Relaxed structures: Pm-3n Nb3Pt(111) on Imm2 Cu2SnTe3(101)

1 cell of Nb3Pt(111) on 1 of Cu2SnTe3(101), with [1-10] along [10-1]; the film is strained by +2.2% and +2.0% in the plane and −2.7% along its normal. The learned potential PET-MAD placed the film on the substrate, for up to three pairs of terminations. DFT then relaxed up to 6 Å on each side of the interface, with the rest of the substrate held and the rest of the film rigid, and the same atoms of each slab alone.

The interface (8 Cu, 24 Nb, 8 Pt, 4 Sn and 12 Te atoms), relaxed in r2SCAN+rVV10:
56
Lattice="7.4419 0 0 -3.7209 6.4596 0 0 0 36" pbc="T T F"
Te 3.774 2.288 6.57
Te 0.053 4.161 6.569
Te 3.505 6.458 6.577
Sn -1.279 6.457 7.342
Cu 6.175 2.157 7.485
Cu 2.454 4.296 7.48
Te -1.174 2.322 10.055
Te 2.547 4.136 10.05
Te 2.288 0.002 10.242
Sn 5.033 0 10.926
Cu 1.179 2.2 11.021
Cu 4.9 4.259 11.021
Te 1.366 2.326 13.567
Te -2.355 4.134 13.567
Te 5.017 0.043 13.739
Cu 0.058 4.335 14.32
Cu 3.758 2.167 14.38
Sn -3.401 6.404 14.97
Te 2.95 1.677 16.77
Te 0.597 4.684 16.854
Te 6.111 2.093 17.41
Sn -2.943 5.488 18.075
Cu 1.194 2.309 18.445
Cu 4.123 0.134 18.469
Pt 2.067 4.71 19.127
Nb 3.9 2.523 19.447
Nb -0.787 4.128 19.4
Nb 6.746 0.958 19.768
Pt 2.04 0.375 20.327
Nb 3.943 4.615 21.033
Nb 1.035 3.09 21.063
Nb 1.077 6.317 21.085
Pt 5.705 2.529 21.759
Nb 2.951 1.996 22.433
Nb -0.762 5.197 22.433
Nb 0.159 0.331 22.491
Pt 2.035 4.667 23.23
Nb 4.804 0.897 23.924
Nb 0.175 2.528 23.931
Nb 4.811 4.148 23.943
Pt 2.03 0.369 24.682
Nb 2.982 3.04 25.375
Nb 0.138 4.673 25.381
Nb 2.971 6.321 25.384
Pt 5.751 2.521 26.133
Nb 3.904 0.414 26.872
Nb 1.055 1.982 26.874
Nb -2.591 5.17 26.872
Pt 2.035 4.677 27.364
Nb 6.575 0.868 28.346
Nb 3.902 2.628 28.345
Nb -0.669 4.07 28.351
Pt 2.027 0.364 28.965
Nb 1.384 2.981 29.523
Nb 3.816 4.962 29.522
Nb 0.899 6.081 29.518

The strained slab of Pm-3n Nb3Pt(111) alone (24 Nb and 8 Pt atoms), relaxed in r2SCAN+rVV10:
32
Lattice="7.4419 0 0 -3.7209 6.4596 0 0 0 24" pbc="T T F"
Pt 2.072 4.657 6.828
Nb -0.57 1.065 7.32
Nb 4.013 2.283 7.32
Nb -0.946 4.162 7.325
Pt 2.067 0.354 7.966
Nb 1.038 3.032 8.619
Nb 3.997 4.564 8.617
Nb 1.189 6.371 8.614
Pt 5.799 2.498 9.491
Nb 0.201 0.331 10.068
Nb 3.002 1.977 10.062
Nb -0.697 5.188 10.061
Pt 2.075 4.654 10.807
Nb 4.858 4.14 11.55
Nb 4.852 0.865 11.554
Nb 0.241 2.495 11.552
Pt 2.075 0.343 12.295
Nb 3.028 3.014 12.987
Nb 0.184 4.647 12.994
Nb 3.016 6.295 12.996
Pt 5.796 2.495 13.745
Nb 3.949 0.388 14.484
Nb 1.1 1.957 14.486
Nb -2.545 5.145 14.484
Pt 2.081 4.651 14.977
Nb 6.621 0.842 15.959
Nb 3.947 2.603 15.957
Nb -0.623 4.045 15.963
Pt 2.073 0.339 16.577
Nb 1.43 2.955 17.136
Nb 3.861 4.936 17.134
Nb 0.945 6.056 17.13

The interface (8 Cu, 24 Nb, 8 Pt, 4 Sn and 12 Te atoms), relaxed in r2SCAN+rVV10:
56
Lattice="7.4419 0 0 -3.7209 6.4596 0 0 0 38.4" pbc="T T F"
Te 3.774 2.288 7.374
Te 0.053 4.161 7.372
Te 3.505 6.458 7.38
Sn -1.279 6.457 8.145
Cu 6.175 2.157 8.288
Cu 2.454 4.296 8.284
Te -1.174 2.322 10.859
Te 2.547 4.136 10.854
Te 2.288 0.002 11.046
Sn 5.033 0 11.729
Cu 1.179 2.2 11.825
Cu 4.9 4.259 11.825
Te 1.366 2.326 14.37
Te -2.355 4.134 14.37
Te 4.948 0.13 14.588
Cu 0.054 4.412 14.927
Cu 3.707 2.259 15.407
Sn -3.487 6.457 15.606
Te 0.226 3.73 17.368
Te 3.658 2.218 18.233
Te 7.37 0.018 18.851
Cu 2.099 4.371 19.035
Cu -1.223 2.408 19.086
Sn -0.374 4.777 19.87
Nb 1.778 2.024 20.489
Nb 4.644 0.886 20.581
Nb 4.234 3.947 20.553
Pt 7.271 0.144 21.543
Nb -1.156 2.865 21.997
Nb 1.674 4.394 21.961
Nb -1.098 6.165 22.106
Pt 3.526 2.33 22.816
Nb 5.362 0.139 23.467
Nb 0.75 1.825 23.456
Nb 4.469 4.972 23.49
Pt -0.19 4.46 24.196
Nb 2.569 0.679 24.935
Nb 5.407 2.307 24.917
Nb 2.586 3.956 24.924
Pt 7.244 0.161 25.678
Nb 0.745 2.845 26.368
Nb -2.075 4.468 26.375
Nb 0.738 6.098 26.375
Pt 3.523 2.314 27.131
Nb 1.675 0.206 27.847
Nb 6.272 1.774 27.846
Nb 2.623 4.97 27.846
Pt -0.196 4.471 28.42
Nb 4.395 0.603 29.293
Nb 1.603 2.416 29.292
Nb 4.57 3.927 29.297
Pt 7.243 0.157 29.923
Nb -0.966 2.776 30.59
Nb 1.642 4.646 30.588
Nb -1.27 5.985 30.587
Pt 3.517 2.31 31.09

The strained slab of Pm-3n Nb3Pt(111) alone (24 Nb and 8 Pt atoms), relaxed in r2SCAN+rVV10:
32
Lattice="7.4419 0 0 -3.7209 6.4596 0 0 0 24" pbc="T T F"
Nb 4.679 1.015 6.828
Nb 1.771 1.997 6.832
Nb 4.075 4.026 6.836
Pt 7.23 0.191 7.357
Nb -1.212 2.932 8.029
Nb 1.64 4.4 8.024
Nb -1.055 6.153 8.028
Pt 3.512 2.341 8.977
Nb 5.356 0.181 9.487
Nb 0.725 1.816 9.492
Nb 4.457 5.02 9.49
Pt -0.21 4.492 10.263
Nb 2.569 0.68 10.966
Nb 5.413 2.344 10.97
Nb 2.553 3.99 10.965
Pt 7.233 0.183 11.725
Nb 0.734 2.866 12.416
Nb -2.086 4.489 12.422
Nb 0.727 6.119 12.423
Pt 3.512 2.336 13.179
Nb 1.664 0.227 13.895
Nb 6.261 1.796 13.893
Nb 2.613 4.992 13.893
Pt -0.206 4.493 14.468
Nb 4.384 0.624 15.341
Nb 1.593 2.438 15.34
Nb 4.56 3.948 15.345
Pt 7.232 0.178 15.971
Nb -0.977 2.797 16.638
Nb 1.631 4.667 16.636
Nb -1.28 6.006 16.635
Pt 3.506 2.332 17.138
